Relaxed structures: Ru(0001) on BaO-ended BaZrO3(001) (cubic perovskite structure)

The metal film is strained to fit the substrate, and the learned potential PET-MAD placed it. DFT then relaxed the substrate's upper half and the film's two nearest planes, with the rest of the film rigid.

The substrate's slab alone (12 Ba, 36 O and 12 Zr atoms), relaxed in r2SCAN+rVV10:
60
Lattice="4.1933 8.3866 0 -8.3866 8.3866 0 0 0 26.6821" pbc="T T F"
Zr -2.096 2.097 5.516
O 0 2.097 5.503
O -2.097 4.193 5.5
O 2.096 4.193 5.5
Zr -6.29 6.29 5.516
O -4.194 6.29 5.503
Zr -2.096 6.29 5.516
O 0 6.29 5.503
Zr 2.097 6.29 5.516
O -6.29 8.386 5.5
O -2.097 8.386 5.5
O 2.096 8.386 5.5
Zr -6.29 10.483 5.516
O -4.194 10.483 5.503
Zr -2.096 10.483 5.516
O 0 10.483 5.503
O -2.097 12.58 5.5
O -4.194 14.676 5.503
Ba 0 0 7.491
O -2.097 2.097 7.491
Ba -4.193 4.193 7.491
Ba 0 4.193 7.491
O -6.29 6.29 7.491
O -2.097 6.29 7.491
O 2.097 6.29 7.491
Ba -4.193 8.387 7.491
Ba 0 8.387 7.491
O -6.29 10.483 7.491
O -2.097 10.483 7.491
Ba -4.193 12.58 7.491
O 0 2.095 9.643
O -2.096 4.193 9.643
O 2.097 4.193 9.643
O -4.193 6.288 9.643
O 0 6.288 9.643
O -6.289 8.386 9.643
O -2.096 8.386 9.643
O 2.097 8.386 9.643
O -4.193 10.482 9.643
O 0 10.482 9.643
O -2.096 12.579 9.643
O -4.193 14.675 9.643
Zr -2.098 2.1 9.67
Zr -6.291 6.294 9.67
Zr -2.098 6.294 9.67
Zr 2.095 6.294 9.67
Zr -6.291 10.487 9.67
Zr -2.098 10.487 9.67
Ba -0.007 0.019 11.556
Ba -4.2 4.212 11.556
Ba -0.007 4.212 11.556
Ba -4.2 8.405 11.556
Ba -0.007 8.405 11.556
Ba -4.2 12.598 11.556
O -2.09 6.274 11.696
O 2.103 6.274 11.696
O -6.284 10.467 11.696
O -2.09 10.467 11.696
O 2.103 10.467 11.696
O -2.09 14.66 11.696

The strained film alone (68 Ru atoms), relaxed in r2SCAN+rVV10:
68
Lattice="4.1933 8.3866 0 -8.3866 8.3866 0 0 0 26.6821" pbc="T T F"
Ru -0.113 0.848 13.929
Ru -1.1 3.315 13.929
Ru 0.627 5.288 13.929
Ru -2.086 5.781 13.929
Ru -4.8 6.275 13.929
Ru 2.354 7.261 13.929
Ru -0.36 7.755 13.929
Ru -3.073 8.248 13.929
Ru -5.786 8.741 13.929
Ru 1.367 9.728 13.929
Ru -1.346 10.221 13.929
Ru -4.06 10.715 13.929
Ru -6.773 11.208 13.929
Ru 0.38 12.195 13.929
Ru -2.333 12.688 13.929
Ru -5.046 13.181 13.929
Ru -3.32 15.154 13.929
Ru 0.13 2.359 15.992
Ru -2.584 2.852 15.992
Ru 1.856 4.332 15.992
Ru -0.857 4.825 15.992
Ru -3.57 5.319 15.992
Ru 0.87 6.799 15.992
Ru -1.844 7.292 15.992
Ru -4.557 7.785 15.992
Ru -7.27 8.279 15.992
Ru 2.596 8.772 15.992
Ru -0.117 9.265 15.992
Ru -2.83 9.759 15.992
Ru -5.544 10.252 15.992
Ru -1.104 11.732 15.992
Ru -3.817 12.225 15.992
Ru -2.09 14.199 15.992
Ru -4.804 14.692 15.992
Ru -0.114 0.845 18.128
Ru -1.1 3.311 18.128
Ru 0.626 5.284 18.128
Ru -2.087 5.778 18.128
Ru -4.8 6.271 18.128
Ru 2.353 7.258 18.128
Ru -0.361 7.751 18.128
Ru -3.074 8.244 18.128
Ru -5.787 8.738 18.128
Ru 1.366 9.724 18.128
Ru -1.347 10.218 18.128
Ru -4.06 10.711 18.128
Ru -6.774 11.204 18.128
Ru 0.38 12.191 18.128
Ru -2.334 12.684 18.128
Ru -5.047 13.178 18.128
Ru -3.32 15.151 18.128
Ru 0.133 2.325 20.256
Ru -2.58 2.818 20.256
Ru 1.859 4.298 20.256
Ru -0.854 4.791 20.256
Ru -3.567 5.285 20.256
Ru 0.873 6.765 20.256
Ru -1.84 7.258 20.256
Ru -4.554 7.751 20.256
Ru -7.267 8.245 20.256
Ru 2.599 8.738 20.256
Ru -0.114 9.231 20.256
Ru -2.827 9.724 20.256
Ru -5.54 10.218 20.256
Ru -1.1 11.698 20.256
Ru -3.814 12.191 20.256
Ru -2.087 14.165 20.256
Ru -4.8 14.658 20.256
